Relaxed structures: Pm-3m LaPd3(111) on P4/mbm Ta3B2(100)

2 cells of LaPd3(111) on 3 of Ta3B2(100), with [10-1] along [010]; the film is strained by +4.3% and −4.0% in the plane and +0.1% along its normal. The learned potential PET-MAD placed the film on the substrate, for up to three pairs of terminations. DFT then relaxed up to 6 Å on each side of the interface, with the rest of the substrate held and the rest of the film rigid, and the same atoms of each slab alone.

The interface (24 B, 10 La, 30 Pd and 36 Ta atoms), relaxed in r2SCAN+rVV10:
100
Lattice="0 6.1691 0 -9.8406 0 0 0 0 38.4" pbc="T T F"
Ta -8.202 0.912 7.68
Ta -4.922 0.912 7.68
Ta -1.642 0.912 7.68
B -6.561 5.575 8.154
B -3.281 5.575 8.154
B -0.001 5.575 8.154
Ta -6.561 3.094 8.468
Ta -3.281 3.094 8.468
Ta -0.001 3.094 8.468
B -6.563 0.746 9.349
B -3.283 0.746 9.349
B -0.003 0.746 9.349
Ta -8.2 5.08 9.745
Ta -4.92 5.08 9.745
Ta -1.64 5.08 9.745
Ta -8.2 2.004 10.584
Ta -4.92 2.004 10.584
Ta -1.64 2.004 10.584
B -6.561 3.754 11.018
B -3.281 3.754 11.018
B -0.001 3.754 11.018
Ta -6.56 0.01 11.707
Ta -3.28 0.01 11.707
Ta 0 0.01 11.707
B -6.56 2.416 12.351
B -3.28 2.416 12.351
B 0 2.416 12.351
Ta -8.2 4.179 12.784
Ta -4.92 4.179 12.784
Ta -1.64 4.179 12.784
Ta -8.2 1.094 13.68
Ta -4.92 1.094 13.68
Ta -1.64 1.094 13.68
B -6.556 5.503 14.127
B -3.28 5.499 14.125
B -0.003 5.492 14.115
Ta -6.557 3.095 14.758
Ta -3.276 3.086 14.774
Ta -0.006 3.087 14.772
B -0.002 0.656 15.441
B -6.558 0.656 15.455
B -3.275 0.657 15.463
Ta -8.208 5.105 15.882
Ta -4.908 5.108 15.892
Ta -1.642 5.079 15.88
Ta -1.628 1.936 16.75
Ta -8.19 1.99 16.703
Ta -4.933 1.978 16.73
B -6.565 3.849 17.11
B -3.258 3.795 17.136
B -0.013 3.769 17.154
Ta -0.046 6.146 17.904
Ta -6.528 0.051 18.019
Ta -3.247 0.036 18.083
B -3.294 2.443 18.339
B -9.815 2.426 18.406
B -6.56 2.576 18.358
Ta -8.243 4.117 18.804
Ta -4.856 4.091 18.763
Ta -1.657 3.957 18.936
Pd -8.194 1.414 19.575
Pd -3.608 1.903 20.427
Pd -5.77 0.098 20.59
La -1.04 0.578 20.898
Pd -3.428 5.087 20.9
Pd -0.095 3.343 21.034
Pd -8.233 5.335 21.105
La -6.169 3.126 21.244
Pd -2.606 0.362 23.322
La -2.55 3.467 23.252
Pd -0.148 5.049 23.349
La -7.495 0.415 23.436
Pd -4.994 1.885 23.41
Pd -0.162 1.851 23.439
Pd -5.034 4.979 23.357
Pd -7.558 3.503 23.495
Pd -9.191 0.372 25.8
La -4.27 0.372 25.8
Pd -6.731 1.914 25.8
Pd -1.81 1.914 25.8
La -9.191 3.456 25.8
Pd -4.27 3.456 25.8
Pd -6.731 4.999 25.8
Pd -1.81 4.999 25.8
Pd -5.932 0.373 28.218
La -1.01 0.375 28.199
Pd -8.361 1.863 28.213
Pd -3.442 1.973 28.216
La -5.93 3.46 28.199
Pd -1.012 3.458 28.218
Pd -3.441 4.947 28.213
Pd -8.363 5.058 28.216
Pd -2.689 0.376 30.516
Pd -5.131 1.881 30.519
Pd -0.208 1.952 30.521
Pd -7.609 3.46 30.516
Pd -5.128 5.037 30.521
Pd -0.211 4.966 30.519
La -7.596 0.382 30.773
La -2.676 3.466 30.773

The strained slab of Pm-3m LaPd3(111) alone (10 La and 30 Pd atoms), relaxed in r2SCAN+rVV10:
40
Lattice="0 6.1691 0 -9.8406 0 0 0 0 23.04" pbc="T T F"
La -0.917 0.342 6.533
La -5.838 3.427 6.533
Pd -5.81 0.339 6.82
Pd -3.386 1.834 6.809
Pd -8.305 1.928 6.81
Pd -0.89 3.423 6.82
Pd -8.306 4.918 6.809
Pd -3.385 5.013 6.81
La -7.498 0.338 9.125
Pd -2.583 0.338 9.106
Pd -0.144 1.829 9.108
Pd -5.065 1.932 9.108
Pd -7.503 3.423 9.106
La -2.578 3.423 9.125
Pd -5.065 4.914 9.108
Pd -0.145 5.017 9.108
Pd -9.165 0.337 11.519
La -4.245 0.337 11.519
Pd -6.705 1.879 11.519
Pd -1.784 1.879 11.519
La -9.165 3.421 11.519
Pd -4.245 3.421 11.519
Pd -6.705 4.964 11.519
Pd -1.784 4.964 11.519
Pd -5.907 0.339 13.936
La -0.984 0.34 13.917
Pd -8.336 1.828 13.931
Pd -3.416 1.938 13.935
La -5.904 3.425 13.917
Pd -0.986 3.423 13.936
Pd -3.415 4.912 13.931
Pd -8.337 5.023 13.935
Pd -2.663 0.341 16.234
Pd -5.105 1.846 16.238
Pd -0.182 1.918 16.24
Pd -7.583 3.425 16.234
Pd -0.185 4.931 16.238
Pd -5.102 5.002 16.24
La -7.57 0.347 16.492
La -2.65 3.431 16.492

The interface (24 B, 10 La, 30 Pd and 36 Ta atoms), relaxed in r2SCAN+rVV10:
100
Lattice="0 6.1691 0 -9.8406 0 0 0 0 38.4" pbc="T T F"
B -6.563 2.486 7.584
B -3.283 2.486 7.584
B -0.003 2.486 7.584
Ta -8.204 4.103 7.785
Ta -4.923 4.103 7.785
Ta -1.643 4.103 7.785
Ta -8.203 1.071 8.548
Ta -4.922 1.071 8.548
Ta -1.642 1.071 8.548
B -6.562 5.458 9.059
B -3.282 5.458 9.059
B -0.002 5.458 9.059
Ta -6.56 3.09 9.757
Ta -3.28 3.09 9.757
Ta 0 3.09 9.757
B -6.562 0.67 10.331
B -3.282 0.67 10.331
B -0.002 0.67 10.331
Ta -8.201 5.093 10.815
Ta -4.921 5.093 10.815
Ta -1.641 5.093 10.815
Ta -8.201 1.975 11.693
Ta -4.921 1.975 11.693
Ta -1.641 1.975 11.693
B -6.561 3.758 12.137
B -3.28 3.758 12.137
B 0 3.758 12.137
Ta -6.56 0 12.79
Ta -3.28 0 12.79
Ta 0 0 12.79
B -6.56 2.415 13.46
B -3.28 2.415 13.46
B 0 2.415 13.46
Ta -8.204 4.178 13.892
Ta -4.925 4.176 13.878
Ta -1.63 4.172 13.878
Ta -8.204 1.093 14.795
Ta -4.93 1.09 14.757
Ta -1.628 1.091 14.773
B -9.829 5.481 15.212
B -6.58 5.496 15.205
B -3.28 5.493 15.167
Ta -3.281 3.051 15.842
Ta -9.822 3.061 15.923
Ta -6.575 3.066 15.887
B -3.289 0.666 16.55
B -9.833 0.689 16.605
B -6.563 0.688 16.602
Ta -4.921 5.107 16.887
Ta -1.647 5.092 16.898
Ta -8.2 5.125 17.032
Ta -4.91 1.974 17.808
Ta -1.688 1.954 17.843
Ta -8.146 1.982 17.957
B -3.302 3.794 18.051
B -6.553 3.856 18.095
B -9.83 3.807 18.244
Ta -3.39 6.006 18.967
Ta -0.181 6.153 18.961
Ta -6.298 6.094 19.212
Pd -1.776 4.008 19.656
Pd -6.259 3.446 20.11
Pd -9.824 2.129 20.271
La -3.963 2.165 21.058
La -8.72 4.569 21.055
Pd -1.726 0.132 21.18
Pd -7.4 1.228 21.169
Pd -4.269 5.151 21.224
Pd -5.83 2.001 23.42
La -0.871 1.958 23.391
Pd -8.341 0.308 23.54
Pd -3.353 0.479 23.507
Pd -3.378 3.512 23.52
Pd -0.88 4.995 23.458
La -5.86 5.125 23.48
Pd -8.265 3.471 23.568
Pd -5.001 0.402 25.898
Pd -0.08 0.402 25.898
La -7.461 1.944 25.898
Pd -2.54 1.944 25.898
Pd -5.001 3.486 25.898
Pd -0.08 3.486 25.898
Pd -7.461 5.029 25.898
La -2.54 5.029 25.898
Pd -6.631 0.35 28.311
Pd -1.712 0.461 28.314
Pd -9.123 1.946 28.316
La -4.2 1.947 28.297
Pd -1.711 3.435 28.311
Pd -6.632 3.545 28.314
La -9.12 5.032 28.297
Pd -4.202 5.03 28.316
Pd -8.318 0.44 30.619
Pd -3.401 0.369 30.617
Pd -5.879 1.948 30.614
Pd -8.322 3.453 30.617
Pd -3.398 3.525 30.619
Pd -0.959 5.032 30.614
La -0.946 1.954 30.871
La -5.866 5.038 30.871

The interface (24 B, 10 La, 30 Pd and 36 Ta atoms), relaxed in r2SCAN+rVV10:
100
Lattice="0 6.1691 0 -9.8406 0 0 0 0 38.4" pbc="T T F"
Ta -6.561 0.153 7.591
Ta -3.281 0.153 7.591
Ta -0.001 0.153 7.591
B -6.563 2.331 8.434
B -3.283 2.331 8.434
B -0.003 2.331 8.434
Ta -8.203 4.154 8.639
Ta -4.923 4.154 8.639
Ta -1.642 4.154 8.639
Ta -8.201 1.045 9.561
Ta -4.921 1.045 9.561
Ta -1.641 1.045 9.561
B -6.562 5.463 9.908
B -3.281 5.463 9.908
B -0.001 5.463 9.908
Ta -6.561 3.098 10.628
Ta -3.28 3.098 10.628
Ta 0 3.098 10.628
B -6.562 0.662 11.317
B -3.281 0.662 11.317
B -0.001 0.662 11.317
Ta -8.201 5.074 11.72
Ta -4.921 5.074 11.72
Ta -1.641 5.074 11.72
Ta -8.201 1.992 12.625
Ta -4.921 1.992 12.625
Ta -1.641 1.992 12.625
B -6.56 3.754 13.039
B -3.28 3.754 13.039
B 0 3.754 13.039
Ta -6.56 0 13.709
Ta -3.28 0 13.709
Ta 0 0 13.709
B -6.561 2.426 14.379
B -3.279 2.421 14.38
B 0 2.419 14.374
Ta -8.207 4.187 14.817
Ta -4.914 4.206 14.832
Ta -1.642 4.194 14.829
Ta -8.207 1.077 15.689
Ta -4.917 1.092 15.678
Ta -1.64 1.08 15.691
B -6.562 5.502 16.172
B -3.265 5.51 16.169
B -0.018 5.49 16.154
Ta -6.564 3.105 16.803
Ta -3.261 3.1 16.8
Ta -0.015 3.066 16.78
B -6.58 0.697 17.404
B -3.269 0.71 17.411
B 0 0.682 17.419
Ta -8.262 5.092 17.873
Ta -4.87 5.171 17.931
Ta -1.622 5.132 17.979
Ta -4.956 2.014 18.632
Ta -8.204 1.95 18.736
Ta -1.609 1.844 18.771
B -0.06 3.639 19.026
B -3.23 3.593 19.077
B -6.602 3.764 19.064
Pd -6.5 6.124 19.877
Pd -4.143 4.842 20.651
Pd -1.664 3.715 20.762
Pd -1.804 0.263 20.985
Pd -6.693 2.884 20.995
Pd -9.315 2.029 21.073
La -8.96 5.191 21.074
La -4.108 1.796 21.368
La -5.819 5.077 23.33
Pd -8.206 0.548 23.439
Pd -8.208 3.512 23.414
Pd -3.291 3.667 23.395
Pd -0.779 5.1 23.442
Pd -3.285 0.369 23.549
La -0.9 2.039 23.509
Pd -5.712 2.025 23.598
Pd -4.96 0.457 25.883
Pd -0.04 0.457 25.883
La -7.42 1.999 25.883
Pd -2.5 1.999 25.883
Pd -4.96 3.541 25.883
Pd -0.04 3.541 25.883
Pd -7.42 5.084 25.883
La -2.5 5.084 25.883
Pd -6.591 0.405 28.295
Pd -1.672 0.516 28.299
Pd -9.082 2.001 28.3
La -4.16 2.002 28.281
Pd -1.671 3.49 28.295
Pd -6.592 3.6 28.299
La -9.08 5.087 28.281
Pd -4.162 5.085 28.3
Pd -3.361 0.424 30.602
Pd -8.278 0.495 30.604
Pd -5.839 2.003 30.598
Pd -8.281 3.508 30.602
Pd -3.358 3.58 30.604
Pd -0.919 5.087 30.598
La -0.905 2.009 30.856
La -5.826 5.094 30.856
